Relaxed crystal structures

La4Sn2I3 (P-3m1), relaxed in r2SCAN+rVV10:
{"group": "P-3m1", "cell": {"a": 4.641, "c": 18.329}, "sites": [["La", "2c", 0, 0, 0.3032], ["La", "2d", "1/3", "2/3", 0.1124], ["Sn", "2d", "1/3", "2/3", 0.7944], ["I", "1a", 0, 0, 0], ["I", "2d", "1/3", "2/3", 0.4102]]}

La4Ge2I3 (P-3m1), relaxed in r2SCAN+rVV10:
{"group": "P-3m1", "cell": {"a": 4.457, "c": 18.525}, "sites": [["La", "2c", 0, 0, 0.2985], ["La", "2d", "1/3", "2/3", 0.1221], ["Ge", "2d", "1/3", "2/3", 0.7937], ["I", "1a", 0, 0, 0], ["I", "2d", "1/3", "2/3", 0.4098]]}

Pb2La4I3 (P-3m1), relaxed in r2SCAN+rVV10:
{"group": "P-3m1", "cell": {"a": 4.67, "c": 18.243}, "sites": [["Pb", "2d", "1/3", "2/3", 0.2055], ["La", "2c", 0, 0, 0.3036], ["La", "2d", "1/3", "2/3", 0.8898], ["I", "1a", 0, 0, 0], ["I", "2d", "1/3", "2/3", 0.5899]]}

La4Sb2I3 (P-3m1), relaxed in r2SCAN+rVV10:
{"group": "P-3m1", "cell": {"a": 4.579, "c": 18.415}, "sites": [["La", "2c", 0, 0, 0.3018], ["La", "2d", "1/3", "2/3", 0.111], ["Sb", "2d", "1/3", "2/3", 0.7939], ["I", "1a", 0, 0, 0], ["I", "2d", "1/3", "2/3", 0.4105]]}

La4Si2I3 (P-3m1), relaxed in r2SCAN+rVV10:
{"group": "P-3m1", "cell": {"a": 4.437, "c": 18.618}, "sites": [["La", "2c", 0, 0, 0.2988], ["La", "2d", "1/3", "2/3", 0.1236], ["Si", "2d", "1/3", "2/3", 0.7932], ["I", "1a", 0, 0, 0], ["I", "2d", "1/3", "2/3", 0.4101]]}
